Relaxed structures: P-1 CaGe2O5(100) on R-3c Al2O3(01-12)

2 cells of CaGe2O5(100) on 3 of Al2O3(01-12), with [001] along [20-2-1]; the film is strained by +1.9% and −2.4% in the plane and +0.6% along its normal. The learned potential PET-MAD placed the film on the substrate, for up to three pairs of terminations. DFT then relaxed up to 6 Å on each side of the interface, with the rest of the substrate held and the rest of the film rigid, and the same atoms of each slab alone.

The interface (60 Al, 16 Ca, 32 Ge and 170 O atoms), relaxed in r2SCAN+rVV10:
278
Lattice="4.7491 5.1145 0 -9.4981 5.1145 0 0 0 51.2" pbc="T T F"
O -1.608 1.017 6.721
O -5.515 3.575 6.722
O -0.766 3.575 6.722
O -6.357 6.132 6.721
O -1.608 6.132 6.721
O -5.515 8.689 6.722
Al -0.135 0.123 7.13
Al -2.239 2.68 7.13
Al -4.884 5.237 7.13
Al -0.135 5.237 7.13
Al -6.988 7.795 7.13
Al -2.239 7.795 7.13
O 0.93 1.597 7.636
O -3.304 4.154 7.636
O 1.445 4.154 7.636
O -3.819 6.712 7.636
O 0.93 6.712 7.636
O -3.304 9.268 7.636
Al -4.731 3.032 8.411
Al 0.019 3.032 8.411
Al -7.141 5.589 8.411
Al -2.392 5.589 8.411
Al 2.357 5.589 8.411
Al -4.731 8.146 8.411
O -1.639 2.291 8.86
O -5.484 4.849 8.861
O -0.735 4.849 8.861
O 4.014 4.849 8.861
O -6.388 7.406 8.86
O -1.639 7.406 8.86
O -4.013 3.118 10.137
O 0.736 3.118 10.137
O -7.86 5.676 10.137
O -3.111 5.676 10.137
O 1.638 5.676 10.137
O -4.013 8.232 10.137
Al -2.373 2.348 10.523
Al -4.75 4.905 10.524
Al -0.001 4.905 10.524
Al -7.122 7.462 10.523
Al -2.373 7.463 10.523
Al -4.75 10.02 10.524
O -0.92 1.233 11.23
O -6.203 3.791 11.23
O -1.454 3.791 11.23
O 3.295 3.791 11.23
O -5.669 6.348 11.23
O -0.92 6.348 11.23
Al -4.749 2.676 11.938
Al 0 2.676 11.938
Al -7.124 5.233 11.938
Al -2.375 5.233 11.938
Al 2.375 5.233 11.938
Al -4.749 7.79 11.938
O -3.102 1.909 12.294
O 1.647 1.909 12.294
O -4.022 4.466 12.294
O 0.727 4.466 12.294
O -3.102 7.023 12.294
O -4.022 9.58 12.294
O -0.727 2.763 13.639
O -6.396 5.32 13.639
O -1.647 5.32 13.639
O 3.102 5.32 13.639
O -5.476 7.878 13.639
O -0.727 7.878 13.639
Al -2.374 1.996 13.994
Al -4.749 4.553 13.994
Al 0 4.553 13.994
Al -7.124 7.11 13.994
Al -2.374 7.11 13.994
Al -4.749 9.668 13.994
O -3.295 3.438 14.702
O 1.454 3.438 14.702
O -8.578 5.995 14.702
O -3.829 5.995 14.702
O 0.92 5.995 14.702
O -3.295 8.553 14.702
Al 0 2.323 15.41
Al -7.124 4.881 15.41
Al -2.374 4.881 15.41
Al 2.374 4.881 15.41
Al -4.749 7.438 15.41
Al 0 7.438 15.41
O -1.647 1.556 15.766
O -5.476 4.113 15.766
O -0.727 4.113 15.766
O -6.396 6.671 15.766
O -1.647 6.671 15.766
O -5.476 9.228 15.766
O -4.022 2.411 17.111
O 0.727 2.411 17.111
O -7.851 4.968 17.111
O -3.102 4.968 17.111
O 1.647 4.968 17.111
O -4.022 7.525 17.111
Al -2.375 1.643 17.466
Al -4.749 4.201 17.466
Al 0 4.201 17.466
Al -7.124 6.758 17.466
Al -2.374 6.758 17.466
Al -4.749 9.315 17.466
O -0.922 0.529 18.161
O -1.455 3.086 18.154
O -5.668 5.641 18.16
O -0.92 5.643 18.17
O -6.203 8.198 18.163
O -1.454 8.2 18.171
Al -0.002 1.966 18.865
Al -7.133 4.531 18.872
Al -2.368 4.523 18.872
Al 2.378 4.524 18.875
Al -4.746 7.079 18.885
Al -0.005 7.087 18.885
O 0.732 3.753 19.244
O -4.008 3.754 19.265
O -7.854 6.318 19.261
O -3.099 6.304 19.263
O 1.628 6.315 19.26
O -4.022 8.87 19.263
O -0.774 2.046 20.525
O -6.366 4.615 20.534
O -1.616 4.566 20.551
O 3.066 4.58 20.551
O -5.455 7.127 20.563
O -0.745 7.17 20.574
Al -4.721 3.859 20.976
Al 0.054 3.855 20.953
Al 2.323 6.338 20.994
Al -7.084 6.436 20.975
Al -2.399 6.396 20.987
Al -4.809 8.913 20.985
O 1.402 2.688 21.704
O -8.56 5.26 21.711
O -3.797 5.262 21.734
O 0.89 5.297 21.727
O -3.275 7.844 21.721
O -3.322 2.717 21.783
Al -0.127 1.58 22.151
Al -7.049 4.202 22.174
Al -2.25 4.189 22.248
Al -0.129 6.766 22.316
Al 2.435 4.159 22.467
Al -4.766 6.8 22.496
O -5.508 8.443 22.644
O -5.537 3.37 22.726
O -1.594 5.846 22.705
O 3.138 5.881 22.665
O -0.8 3.248 22.794
O -6.347 5.835 22.765
O 1.634 3.944 24.072
O -4.036 6.566 24.165
Ca -5.5 4.829 24.788
Ca -0.238 2.845 25.048
Ge 2.09 5.059 25.297
O 1.145 6.515 25.344
Ge -3.004 7.427 25.257
O -1.24 7.684 25.263
O 3.76 5.577 25.399
O -3.354 9.149 25.459
O 1.133 1.398 26.222
O -3.843 3.849 26.226
O 1.568 3.948 26.624
Ge -0.015 7.241 26.563
Ge -4.571 9.967 26.596
O -3.255 6.392 26.661
O -5.462 8.255 26.85
O -0.846 5.548 26.907
Ge -2.5 4.767 26.988
Ge -7.056 7.445 26.974
O -1.376 3.202 27.179
O -5.999 5.839 27.221
O 3.806 5.571 28.034
O -1.025 8.094 27.995
O 1.144 6.763 28.158
O -3.541 9.445 28.18
Ge -1.876 1.908 28.267
Ge -6.547 4.53 28.257
Ca 0.4 4.444 28.464
Ca -4.277 7.099 28.462
O 1.774 2.311 28.689
O -3.048 4.792 28.735
O -1.262 2.425 29.866
O -5.978 4.963 29.886
Ca 0.093 0.349 30.087
Ca -4.656 2.907 30.087
Ge 2.449 2.794 30.219
Ge -2.3 5.352 30.219
O -0.573 5.604 30.273
O -5.322 8.162 30.273
O 1.747 4.371 30.486
O -3.002 6.928 30.486
O -2.831 4.128 31.359
O -7.58 6.685 31.359
O 1.398 6.752 31.441
O -3.351 9.31 31.441
Ge -1.808 2.577 31.765
Ge -6.558 5.134 31.765
Ge 0.567 5.134 31.765
Ge -4.182 7.691 31.765
O -0.268 3.518 32.091
O -5.017 6.076 32.091
O -0.786 1.026 32.171
O -5.535 3.584 32.171
O -0.614 5.896 33.045
O -5.363 8.454 33.045
O 1.707 4.665 33.255
Ge 3.435 4.917 33.31
O -3.042 7.223 33.255
Ge -1.314 7.474 33.31
Ca 1.041 2.249 33.443
Ca -3.708 4.807 33.443
O -2.39 2.712 33.638
O -7.139 5.269 33.638
O 4.123 5.423 34.856
O -0.626 7.98 34.856
Ca 0.693 5.887 35.051
Ca -4.056 8.444 35.051
Ge -1.701 3.217 35.184
O 0.026 3.47 35.237
Ge -6.45 5.774 35.184
O -4.723 6.027 35.237
O -2.403 4.794 35.451
O -7.152 7.351 35.451
O -2.232 1.994 36.323
O -6.981 4.551 36.323
O 1.997 4.618 36.405
O -2.752 7.175 36.405
Ge 1.166 2.999 36.729
Ge -3.583 5.557 36.729
Ge 3.54 5.557 36.729
Ge -1.209 8.115 36.729
O 0.331 1.384 37.056
O -4.418 3.941 37.056
O -0.186 6.564 37.135
O -4.935 9.121 37.135
O -0.015 3.762 38.009
O -4.764 6.319 38.009
O 2.306 2.531 38.22
O -2.443 5.088 38.22
Ge -0.715 5.34 38.275
Ge -5.464 7.897 38.275
Ca -3.109 2.672 38.407
Ca -7.858 5.229 38.407
O 2.958 5.692 38.602
O -1.791 8.249 38.602
O 0 5.834 39.783
O -4.749 8.391 39.783
Ca 1.225 3.577 40.052
Ca -3.524 6.134 40.052
Ge -1.171 1.048 40.215
Ge -5.92 3.605 40.215
O 0.565 1.248 40.264
O -4.184 3.805 40.264
O -2 2.558 40.524
O -6.749 5.116 40.524
O 3.021 4.85 41.262
O -1.728 7.407 41.262
Ge -0.637 5.834 41.489
Ge -5.386 8.391 41.489
O -2.258 5.042 41.625
O -7.007 7.599 41.625
Ge -3.095 3.343 41.941
O 0.195 4.26 41.905
Ge -7.844 5.9 41.941
O -4.554 6.817 41.905
O 0.692 6.781 42.232
O -4.058 9.338 42.232
O 0.321 1.518 42.95
O -4.428 4.075 42.95
O -1.942 2.796 43.296
Ge -0.177 3.166 43.311
O -6.691 5.354 43.296
Ge -4.926 5.723 43.311
Ca 2.06 5.469 43.388
Ca -2.689 8.027 43.388
O 0.686 4.067 44.473
O -4.062 6.625 44.473

The strained slab of P-1 CaGe2O5(100) alone (16 Ca, 32 Ge and 80 O atoms), relaxed in r2SCAN+rVV10:
128
Lattice="4.7491 5.1145 0 -9.4981 5.1145 0 0 0 33.6" pbc="T T F"
O 1.046 4.052 6.576
O -3.703 6.61 6.576
Ca -0.349 2.653 7.639
Ca -5.098 5.211 7.639
Ge 1.895 4.958 7.74
Ge -2.854 7.516 7.741
O 3.66 5.323 7.75
O -1.089 7.881 7.751
O 1.395 6.603 8.105
O -3.354 9.161 8.105
O 1.014 1.351 8.817
O -3.735 3.909 8.818
Ge 0.059 7.335 9.102
Ge -4.69 9.892 9.102
O 1.526 3.877 9.156
O -3.223 6.434 9.156
O -0.776 5.632 9.404
O -5.525 8.189 9.404
Ge -2.4 4.851 9.553
Ge -7.149 7.408 9.553
O -1.311 3.27 9.782
O -6.06 5.827 9.782
O 3.718 5.563 10.516
O -1.031 8.12 10.515
Ge -1.873 1.951 10.819
Ge -6.622 4.508 10.819
O 1.14 6.87 10.776
O -3.609 9.427 10.776
Ca 0.47 4.543 11
Ca -4.279 7.1 11
O 1.723 2.298 11.267
O -3.026 4.855 11.267
O -1.258 2.401 12.433
O -6.007 4.958 12.433
Ca 0.078 0.353 12.642
Ca -4.671 2.91 12.642
Ge 2.434 2.798 12.775
Ge -2.315 5.355 12.775
O -0.588 5.608 12.829
O -5.337 8.165 12.829
O 1.732 4.375 13.042
O -3.017 6.932 13.042
O -2.846 4.132 13.915
O -7.596 6.689 13.915
O 1.383 6.756 13.996
O -3.366 9.313 13.996
Ge -1.824 2.581 14.321
Ge -6.573 5.138 14.321
Ge 0.552 5.137 14.321
Ge -4.197 7.695 14.321
O -0.283 3.522 14.647
O -5.032 6.079 14.647
O -0.801 1.03 14.727
O -5.55 3.587 14.727
O -0.629 5.9 15.601
O -5.379 8.457 15.601
O 1.692 4.669 15.811
O -3.057 7.226 15.811
Ge 3.419 4.921 15.866
Ge -1.33 7.478 15.866
Ca 1.026 2.253 15.999
Ca -3.724 4.81 15.999
O -2.405 2.715 16.194
O -7.154 5.272 16.194
O 4.108 5.427 17.412
O -0.641 7.984 17.412
Ca 0.678 5.891 17.607
Ca -4.071 8.448 17.607
Ge -1.716 3.221 17.739
Ge -6.465 5.778 17.739
O 0.011 3.474 17.793
O -4.738 6.031 17.793
O -2.418 4.797 18.007
O -7.167 7.355 18.007
O -2.247 1.997 18.879
O -6.996 4.555 18.879
O 1.982 4.622 18.961
O -2.767 7.179 18.961
Ge 1.151 3.003 19.285
Ge -3.598 5.56 19.285
Ge 3.525 5.561 19.285
Ge -1.224 8.118 19.285
O 0.316 1.388 19.611
O -4.433 3.945 19.611
O -0.201 6.567 19.691
O -4.951 9.125 19.691
O -0.03 3.766 20.565
O -4.779 6.323 20.565
O 2.291 2.535 20.776
O -2.458 5.092 20.776
Ge -0.73 5.343 20.83
Ge -5.479 7.901 20.83
Ca -3.124 2.676 20.963
Ca -7.873 5.233 20.963
O 2.943 5.695 21.158
O -1.806 8.253 21.158
O -0.015 5.837 22.339
O -4.764 8.395 22.339
Ca 1.21 3.58 22.608
Ca -3.539 6.138 22.608
Ge -1.186 1.052 22.771
O 0.55 1.252 22.82
Ge -5.935 3.609 22.771
O -4.199 3.809 22.82
O -2.015 2.562 23.08
O -6.764 5.119 23.08
O 3.005 4.854 23.818
O -1.744 7.411 23.818
Ge -0.653 5.837 24.045
Ge -5.402 8.395 24.045
O -2.273 5.045 24.181
O -7.022 7.603 24.181
Ge -3.11 3.347 24.497
O 0.18 4.263 24.461
Ge -7.859 5.904 24.497
O -4.569 6.821 24.461
O 0.676 6.785 24.788
O -4.073 9.342 24.788
O 0.306 1.521 25.506
O -4.443 4.079 25.506
O -1.957 2.8 25.852
Ge -0.192 3.17 25.867
O -6.706 5.357 25.852
Ca 2.045 5.473 25.944
Ge -4.941 5.727 25.867
Ca -2.704 8.03 25.944
O 0.671 4.071 27.029
O -4.078 6.628 27.029

The interface (60 Al, 16 Ca, 32 Ge and 170 O atoms), relaxed in r2SCAN+rVV10:
278
Lattice="4.7491 5.1145 0 -9.4981 5.1145 0 0 0 50.4" pbc="T T F"
O -1.608 1.017 6.683
O -5.515 3.575 6.684
O -0.766 3.575 6.684
O -6.357 6.132 6.683
O -1.608 6.132 6.683
O -5.515 8.689 6.684
Al -0.135 0.123 7.091
Al -2.239 2.68 7.091
Al -4.884 5.237 7.091
Al -0.135 5.237 7.091
Al -6.988 7.795 7.091
Al -2.239 7.795 7.091
O 0.93 1.597 7.597
O -3.304 4.154 7.597
O 1.445 4.154 7.597
O -3.819 6.712 7.597
O 0.93 6.712 7.597
O -3.304 9.268 7.597
Al -4.731 3.032 8.373
Al 0.019 3.032 8.373
Al -7.141 5.589 8.372
Al -2.392 5.589 8.372
Al 2.357 5.589 8.372
Al -4.731 8.146 8.373
O -1.639 2.291 8.822
O -5.484 4.849 8.822
O -0.735 4.849 8.822
O 4.014 4.849 8.822
O -6.388 7.406 8.822
O -1.639 7.406 8.822
O -4.013 3.118 10.099
O 0.736 3.118 10.099
O -7.86 5.676 10.098
O -3.111 5.676 10.098
O 1.638 5.676 10.098
O -4.013 8.232 10.099
Al -2.373 2.348 10.484
Al -4.75 4.905 10.485
Al -0.001 4.905 10.485
Al -7.122 7.462 10.484
Al -2.373 7.463 10.484
Al -4.75 10.02 10.485
O -0.92 1.233 11.192
O -6.203 3.791 11.192
O -1.454 3.791 11.192
O 3.295 3.791 11.192
O -5.669 6.348 11.192
O -0.92 6.348 11.192
Al -4.749 2.676 11.9
Al 0 2.676 11.9
Al -7.124 5.233 11.9
Al -2.375 5.233 11.9
Al 2.375 5.233 11.9
Al -4.749 7.79 11.9
O -3.102 1.909 12.255
O 1.647 1.909 12.255
O -4.022 4.466 12.255
O 0.727 4.466 12.255
O -3.102 7.023 12.255
O -4.022 9.58 12.255
O -0.727 2.763 13.601
O -6.396 5.32 13.601
O -1.647 5.32 13.601
O 3.102 5.32 13.601
O -5.476 7.878 13.601
O -0.727 7.878 13.601
Al -2.374 1.996 13.956
Al -4.749 4.553 13.956
Al 0 4.553 13.956
Al -7.124 7.11 13.956
Al -2.374 7.11 13.956
Al -4.749 9.668 13.956
O -3.295 3.438 14.664
O 1.454 3.438 14.664
O -8.578 5.995 14.664
O -3.829 5.995 14.664
O 0.92 5.995 14.664
O -3.295 8.553 14.664
Al 0 2.323 15.372
Al -7.124 4.881 15.372
Al -2.374 4.881 15.372
Al 2.374 4.881 15.372
Al -4.749 7.438 15.372
Al 0 7.438 15.372
O -1.647 1.556 15.727
O -5.476 4.113 15.727
O -0.727 4.113 15.727
O -6.396 6.671 15.727
O -1.647 6.671 15.727
O -5.476 9.228 15.727
O -4.022 2.411 17.073
O 0.727 2.411 17.073
O -7.851 4.968 17.073
O -3.102 4.968 17.073
O 1.647 4.968 17.073
O -4.022 7.525 17.073
Al -2.375 1.643 17.428
Al -4.749 4.201 17.428
Al 0 4.201 17.428
Al -7.124 6.758 17.428
Al -2.374 6.758 17.428
Al -4.749 9.315 17.428
O -0.92 0.528 18.124
O -1.458 3.086 18.127
O -5.664 5.644 18.112
O -0.925 5.642 18.131
O -6.204 8.202 18.13
O -1.452 8.194 18.119
Al -0.001 1.976 18.841
Al -7.119 4.521 18.803
Al 2.355 4.535 18.843
Al -4.742 7.079 18.822
Al 0 7.074 18.849
Al -2.367 4.523 18.858
O -4.015 3.75 19.229
O 0.715 3.765 19.225
O -7.844 6.314 19.196
O -3.12 6.302 19.238
O 1.647 6.32 19.241
O -4.009 8.864 19.205
O -6.348 4.582 20.449
O -0.699 2.014 20.513
O 3.109 4.591 20.506
O -0.76 7.124 20.519
O -5.479 7.166 20.508
O -1.685 4.593 20.559
Al -4.697 3.849 20.942
Al -7.129 6.423 20.889
Al -4.767 8.96 20.886
Al -2.331 1.328 20.971
Al -0.059 3.795 20.979
Al -2.391 6.312 20.972
O 1.47 2.724 21.647
O -8.534 5.222 21.591
O -3.345 2.706 21.718
O 0.92 5.255 21.728
O -3.331 7.804 21.693
O -3.832 5.292 21.782
Al -7.063 4.157 22.067
Al 2.455 4.216 22.209
Al -0.108 6.736 22.206
Al -4.862 6.805 22.246
Al 0.064 1.56 22.375
O -5.574 3.329 22.631
O -0.79 3.268 22.627
Al -2.354 4.173 22.551
O -6.338 5.831 22.591
O 3.159 5.88 22.651
O -5.565 8.43 22.719
O -1.569 5.879 22.771
O 0.867 1.428 23.997
O -3.001 3.9 24.268
Ca -5.575 4.808 24.473
Ca -1.16 2.363 24.683
O -4.659 6.558 25.316
O 0.074 4.051 25.384
Ca -1.418 5.76 25.439
Ca -6.115 8.326 25.502
O -7.545 4.361 25.616
Ge -8.487 5.82 25.583
O -5.338 2.956 25.738
Ge -3.612 3.237 25.832
O -2.993 1.633 25.93
O 4.071 5.426 25.856
O 1.569 1.983 26.648
O -3.182 4.589 26.833
O -2.603 7.084 26.904
Ge 0.516 3.659 27.077
O 2.172 4.421 27.054
Ge -4.22 6.227 27.092
Ge -6.542 3.552 27.189
O -1.06 2.627 27.305
Ge 2.94 6.04 27.286
O -5.764 5.204 27.361
O -0.522 5.173 27.644
O -5.25 7.732 27.614
O -0.609 7.986 28.493
O -0.588 0.329 28.569
O -2.967 9.196 28.605
Ge 0.052 6.383 28.75
O 1.787 6.617 28.702
Ca -7.09 6.481 28.808
Ge -4.696 8.936 28.754
Ca -2.251 3.958 28.885
O 1.03 3.375 29.02
O -3.665 6.019 29.048
O -0.641 5.877 30.284
O -5.39 8.434 30.284
Ca 2.789 5.413 30.478
Ca -1.96 7.971 30.478
Ge 0.434 2.968 30.611
Ge -4.315 5.526 30.611
O -1.293 2.716 30.665
O -6.043 5.273 30.665
O 1.136 1.392 30.878
O -3.613 3.949 30.878
O 0.965 4.192 31.751
O -3.784 6.749 31.751
O 1.485 6.682 31.832
O -3.264 9.239 31.832
Ge -2.433 3.186 32.157
Ge -7.182 5.743 32.157
Ge -0.058 5.743 32.157
Ge -4.807 8.3 32.157
O -1.598 4.802 32.483
O -6.347 7.359 32.483
O 3.668 4.736 32.563
O -1.081 7.294 32.563
O -1.252 2.424 33.437
O -6.001 4.981 33.437
O -3.573 3.655 33.647
O -8.322 6.212 33.647
Ge -0.552 0.846 33.702
Ge -5.301 3.403 33.702
Ca 1.842 3.513 33.835
Ca -2.907 6.07 33.835
O 0.524 5.608 34.03
O -4.225 8.166 34.03
O 3.509 5.454 35.248
O -1.24 8.011 35.248
Ca -2.559 2.433 35.443
Ca -7.308 4.99 35.443
O -1.893 4.85 35.629
Ge -0.166 5.103 35.575
O -6.642 7.407 35.629
Ge -4.915 7.66 35.575
O 0.536 3.526 35.842
O -4.213 6.084 35.842
O 0.365 6.326 36.715
O -4.384 8.884 36.715
O 0.885 1.145 36.797
O -3.864 3.702 36.797
Ge 1.717 2.763 37.121
Ge -3.033 5.321 37.121
Ge 4.092 5.32 37.121
Ge -0.657 7.877 37.121
O 2.551 4.379 37.447
O -2.198 6.936 37.447
O -1.68 1.756 37.527
O -6.429 4.314 37.527
O -1.851 4.558 38.401
O -6.601 7.115 38.401
Ge -1.149 2.987 38.646
Ge -5.898 5.544 38.646
O 0.587 3.246 38.651
O -4.162 5.803 38.651
O 4.702 5.081 38.896
Ca 1.256 5.627 38.861
O -0.047 7.639 38.896
Ca -3.493 8.185 38.861
O -1.888 2.51 40.186
O -6.637 5.068 40.186
Ca 1.84 2.351 40.541
Ca -2.909 4.908 40.541
Ge 4.193 4.897 40.541
Ge -0.556 7.454 40.541
O -0.019 5.833 40.898
O -4.768 8.39 40.898
O 2.481 4.79 40.967
O -2.269 7.347 40.967
O 0.113 1.105 41.386
O -4.636 3.663 41.386
O 0.389 3.502 41.775
O -4.361 6.06 41.775
Ge -1.073 2.537 41.85
Ge -5.822 5.094 41.85
O -1.864 4.151 42.405
O -6.613 6.708 42.405
Ge -0.362 5.087 42.569
Ge -5.111 7.645 42.569
Ge 2.468 5.049 42.865
Ge -2.281 7.606 42.865
O -1.925 1.626 43.053
O -6.674 4.183 43.053
O -1.017 6.57 43.362
O -5.766 9.127 43.362
O 0.972 4.969 43.722
O -3.777 7.527 43.722

The strained slab of P-1 CaGe2O5(100) alone (16 Ca, 32 Ge and 80 O atoms), relaxed in r2SCAN+rVV10:
128
Lattice="4.7491 5.1145 0 -9.4981 5.1145 0 0 0 33.6" pbc="T T F"
O -2.915 3.9 7.034
O -7.665 6.457 7.034
Ca -1.174 2.416 7.237
Ca -5.924 4.973 7.236
O 0.02 3.885 8.203
O -4.73 6.442 8.203
O -0.66 0.479 8.414
O -5.409 3.037 8.413
Ca -1.459 5.651 8.411
Ca -6.209 8.208 8.411
Ge -3.663 3.3 8.502
Ge -8.413 5.857 8.503
O -2.958 1.71 8.683
O -7.707 4.267 8.683
O 1.514 1.977 9.676
O -3.235 4.534 9.676
O 2.138 4.461 9.766
O -2.611 7.018 9.765
Ge 0.502 3.595 9.951
Ge 2.907 6.079 10.037
Ge -4.248 6.152 9.951
Ge -1.842 8.636 10.037
O -1.06 2.611 10.255
O -5.809 5.168 10.256
O -0.519 5.126 10.466
O -5.268 7.683 10.466
O 4.141 5.383 11.287
O -0.609 7.941 11.287
O 1.776 6.571 11.511
O -2.973 9.128 11.51
Ge 0.045 6.345 11.581
Ge -4.704 8.902 11.581
Ca -2.319 3.897 11.71
Ca -7.069 6.454 11.71
O 1.073 3.428 11.885
O -3.676 5.985 11.885
O -0.642 5.866 13.122
O -5.391 8.423 13.122
Ca 2.788 5.402 13.317
Ca -1.961 7.959 13.317
Ge 0.432 2.957 13.449
Ge -4.317 5.514 13.449
O -1.295 2.704 13.503
O -6.044 5.262 13.503
O 1.134 1.381 13.717
O -3.615 3.938 13.717
O 0.963 4.181 14.589
O -3.786 6.738 14.589
O 1.483 6.671 14.671
O -3.266 9.228 14.671
Ge -2.435 3.175 14.995
Ge -7.184 5.732 14.995
Ge -0.059 5.732 14.995
Ge -4.809 8.289 14.995
O -1.6 4.79 15.321
O -6.349 7.348 15.321
O 3.667 4.725 15.401
O -1.082 7.283 15.401
O -1.254 2.413 16.275
O -6.003 4.97 16.275
Ge -0.553 0.835 16.54
Ge -5.303 3.392 16.54
O -3.575 3.643 16.486
O -8.324 6.201 16.486
Ca 1.84 3.502 16.673
Ca -2.909 6.059 16.673
O 0.522 5.597 16.868
O -4.227 8.155 16.868
O 3.507 5.443 18.086
O -1.242 8 18.086
Ca -2.561 2.422 18.281
Ca -7.31 4.979 18.281
Ge -0.167 5.092 18.414
Ge -4.916 7.649 18.414
O -1.894 4.839 18.468
O -6.644 7.396 18.468
O 0.535 3.515 18.681
O -4.214 6.072 18.681
O 0.884 1.134 19.635
O -3.865 3.691 19.635
O 0.364 6.315 19.553
O -4.385 8.873 19.553
Ge 1.715 2.752 19.959
Ge -3.034 5.31 19.959
Ge 4.09 5.309 19.959
Ge -0.659 7.866 19.959
O 2.55 4.368 20.286
O -2.199 6.925 20.286
O -1.682 1.745 20.365
O -6.431 4.303 20.365
O -1.853 4.547 21.24
O -6.602 7.104 21.24
Ge -1.15 2.976 21.484
O 0.586 3.234 21.489
Ge -5.9 5.533 21.484
O -4.163 5.792 21.489
O 4.7 5.07 21.735
Ca 1.254 5.616 21.699
O -0.049 7.628 21.735
Ca -3.495 8.174 21.699
O -1.889 2.499 23.024
O -6.638 5.057 23.024
Ca 1.838 2.34 23.379
Ca -2.911 4.897 23.379
Ge 4.191 4.886 23.379
Ge -0.558 7.443 23.379
O -0.02 5.822 23.737
O -4.77 8.379 23.737
O 2.479 4.778 23.806
O -2.27 7.336 23.806
O 0.112 1.094 24.225
O -4.637 3.652 24.225
O 0.387 3.491 24.613
O -4.362 6.048 24.613
Ge -1.074 2.526 24.689
Ge -5.823 5.083 24.689
O -1.866 4.139 25.243
O -6.615 6.697 25.243
Ge -0.363 5.076 25.407
Ge -5.113 7.634 25.407
Ge 2.467 5.038 25.703
Ge -2.282 7.595 25.703
O -1.927 1.615 25.891
O -6.676 4.172 25.891
O -1.018 6.559 26.2
O -5.767 9.116 26.2
O 0.97 4.958 26.56
O -3.779 7.516 26.56
